Relaxed point defects in AsBiO4 (C2/c)

Each is one defect in a periodic cell, named by the atoms that it adds and removes. Nearby atoms may have rearranged, and its site needn't be the most stable one. Unless it was free, the lattice is the bulk crystal's, which may come from another functional.

As in place of one Bi atom (As13Bi11O48, charge +2), loosely relaxed in r2SCAN:
72
Lattice="4.358 -7.053 5.0568 4.358 7.053 5.0568 -2.7337 0 10.1203" pbc="T T T"
O 1.291 0.151 3.483
O 2.482 -2.102 4.147
O 2.391 2.496 4.16
As 1.444 -3.31 4.897
As 1.471 1.136 5.092
O 3.115 5.115 5.238
O 3.008 -4.347 5.328
O 3.145 0.517 5.353
O 0.575 -0.22 5.969
Bi 4.083 -1.193 6.33
Bi 4.003 3.461 6.351
O 1.684 -2.59 6.615
O 1.707 2.121 6.709
O 4.941 -4.23 7.236
O 4.92 5.217 7.312
O 4.952 0.547 7.359
As 0.817 -1.196 7.581
As 0.842 3.505 7.656
O 2.474 -0.553 7.819
O 2.454 4.235 7.826
O 5.642 2.703 8.348
O 5.593 -2.177 8.485
O -0.043 0.184 8.504
Bi 3.465 -3.566 8.698
Bi 3.461 6.07 8.743
Bi 3.28 1.189 8.847
O 1.09 -2.115 9.229
O 1.074 2.561 9.251
O 6.697 0.312 9.351
O 4.182 -5.269 9.829
O 4.174 4.31 9.797
O 4.233 -0.575 9.874
As 5.804 -1.42 10.097
As 0.18 -3.401 10.186
As 0.135 1.115 10.16
O 1.765 -4.232 10.294
O 1.808 0.491 10.408
O 1.772 5.306 10.394
O 4.997 2.119 10.72
As 6.507 1.251 10.84
O 4.909 -2.653 11.03
O -0.698 -0.306 10.996
Bi 2.648 -1.296 11.39
Bi 2.526 3.573 11.364
Bi 2.644 -5.911 11.455
O 6.137 -0.283 11.625
O 0.431 -2.542 11.771
O 0.401 2.093 11.758
O 3.529 -4.163 12.443
O 3.599 0.564 12.406
O 3.514 5.228 12.443
As -0.539 -1.133 12.612
As -0.56 3.439 12.637
O 6.585 1.754 12.677
O 1.075 -5.151 12.913
O 1.105 -0.502 12.909
O 1.053 4.168 12.929
As 4.939 1.25 13.178
O 4.277 -2.128 13.59
O 4.191 2.722 13.585
Bi 1.751 1.28 13.879
Bi 2.175 -3.59 14.136
Bi 2.112 6.036 14.089
O 5.418 0.251 14.458
O 2.871 -5.385 14.921
O 2.881 -0.47 14.928
O 2.878 4.251 14.99
As 4.458 -1.206 15.281
O 3.609 2.183 15.995
O 3.606 -2.591 16.086
O 4.688 -0.177 16.876
As 3.819 1.331 17.543

As in place of one Bi atom (As13Bi11O48, charge +3, atomic moments summing to 0.9 μB), loosely relaxed in r2SCAN:
72
Lattice="4.358 -7.053 5.0568 4.358 7.053 5.0568 -2.7337 0 10.1203" pbc="T T T"
O 1.278 0.142 3.5
O 2.491 -2.108 4.148
O 2.381 2.494 4.131
As 1.44 -3.313 4.889
As 1.46 1.149 5.093
O 3.092 5.064 5.209
O 2.991 -4.359 5.333
O 3.132 0.525 5.354
O 0.556 -0.199 5.989
Bi 4.097 -1.173 6.33
Bi 4.03 3.451 6.371
O 1.672 -2.593 6.616
O 1.698 2.121 6.703
O 4.955 -4.257 7.154
O 4.952 0.57 7.34
O 4.921 5.227 7.304
As 0.817 -1.185 7.574
As 0.842 3.495 7.67
O 2.46 -0.54 7.813
O 2.454 4.228 7.824
O 5.666 2.722 8.322
O 5.557 -2.241 8.459
O -0.081 0.205 8.561
Bi 3.334 -3.607 8.662
Bi 3.449 6.078 8.719
Bi 3.284 1.193 8.852
O 1.123 -2.123 9.211
O 6.694 0.307 9.295
O 1.081 2.549 9.268
O 4.168 -5.262 9.809
O 4.23 -0.612 9.846
O 4.176 4.33 9.792
As 5.784 -1.477 10.088
As 0.181 -3.387 10.197
As 0.172 1.106 10.187
O 1.797 -4.222 10.279
O 1.832 0.477 10.425
O 1.784 5.311 10.393
O 4.975 2.121 10.671
As 6.47 1.226 10.791
O 4.884 -2.675 11.039
O -0.699 -0.274 11.025
Bi 2.684 -1.292 11.431
Bi 2.554 3.579 11.357
Bi 2.67 -5.932 11.46
O 6.143 -0.314 11.578
O 0.451 -2.532 11.772
O 0.428 2.099 11.775
O 3.619 0.585 12.399
O 3.53 -4.192 12.488
O 3.517 5.248 12.453
As -0.537 -1.123 12.622
As -0.525 3.456 12.628
O 6.542 1.729 12.658
O 1.104 -5.143 12.92
O 1.106 -0.497 12.929
O 1.079 4.182 12.93
As 4.924 1.261 13.222
O 4.286 -2.132 13.597
O 4.198 2.749 13.597
Bi 1.727 1.3 13.882
Bi 2.136 -3.539 14.106
Bi 2.063 6.014 14.077
O 5.43 0.26 14.484
O 2.896 -0.469 14.927
O 2.868 -5.319 15.035
O 2.889 4.272 15.009
As 4.468 -1.206 15.295
O 3.657 2.178 15.997
O 3.621 -2.591 16.095
O 4.7 -0.181 16.892
As 3.838 1.326 17.558

As in place of one Bi atom (As13Bi11O48, charge +1, atomic moments summing to 0.8 μB), loosely relaxed in r2SCAN:
72
Lattice="4.358 -7.053 5.0568 4.358 7.053 5.0568 -2.7337 0 10.1203" pbc="T T T"
As 2.164 3.471 2.528
O 1.269 0.171 3.465
O 2.432 -2.085 4.135
O 2.392 2.525 4.169
As 1.478 -3.348 4.945
As 1.484 1.139 5.069
O 3.078 -4.176 5.304
O 3.145 0.513 5.333
O 3.093 5.195 5.314
O 0.572 -0.219 5.967
Bi 4.042 -1.203 6.341
Bi 3.962 3.461 6.323
O 1.688 -2.562 6.643
O 1.728 2.128 6.702
O 4.935 -4.199 7.267
O 4.898 5.201 7.315
O 4.922 0.54 7.351
As 0.801 -1.184 7.582
As 0.84 3.505 7.63
O 2.42 -5.326 7.753
O 2.45 -0.51 7.834
O 2.458 4.213 7.847
O 5.619 2.641 8.434
O 5.605 -2.139 8.498
O -0.083 0.197 8.497
Bi 3.458 -3.558 8.741
Bi 3.442 6.023 8.779
Bi 3.298 1.205 8.877
O 1.051 -2.126 9.215
O 1.055 2.562 9.237
O 6.674 0.289 9.331
O 4.188 4.219 9.839
O 4.205 -5.246 9.863
O 4.189 -0.565 9.87
As 0.156 -3.47 10.14
As 5.779 -1.337 10.102
As 0.106 1.146 10.154
O 1.761 -4.219 10.33
O 1.76 0.486 10.381
O 1.762 5.29 10.387
As 6.962 1.23 10.947
O 5.257 1.985 10.922
O 4.921 -2.623 11.027
O -0.745 -0.282 10.993
Bi 2.609 -5.92 11.422
Bi 2.562 -1.302 11.352
Bi 2.507 3.564 11.395
O 0.378 -2.548 11.736
O 6.041 -0.239 11.734
O 0.389 2.125 11.748
O 3.542 -4.189 12.415
O 3.493 0.522 12.369
O 3.495 5.244 12.429
As -0.569 -1.139 12.611
O 1.069 -5.171 12.931
O 1.074 -0.494 12.889
As 5.015 1.166 12.879
O 1.041 4.207 12.934
O 4.247 2.614 13.522
O 4.271 -2.142 13.573
Bi 1.865 1.245 13.89
Bi 2.182 -3.533 14.072
Bi 2.109 6.043 14.102
O 5.364 0.234 14.331
O 2.852 -5.321 14.919
O 2.839 -0.495 14.915
O 2.856 4.199 14.924
As 4.461 -1.171 15.223
O 3.578 2.174 16.033
O 3.594 -2.556 16.071
O 4.681 -0.165 16.832
As 3.805 1.295 17.601
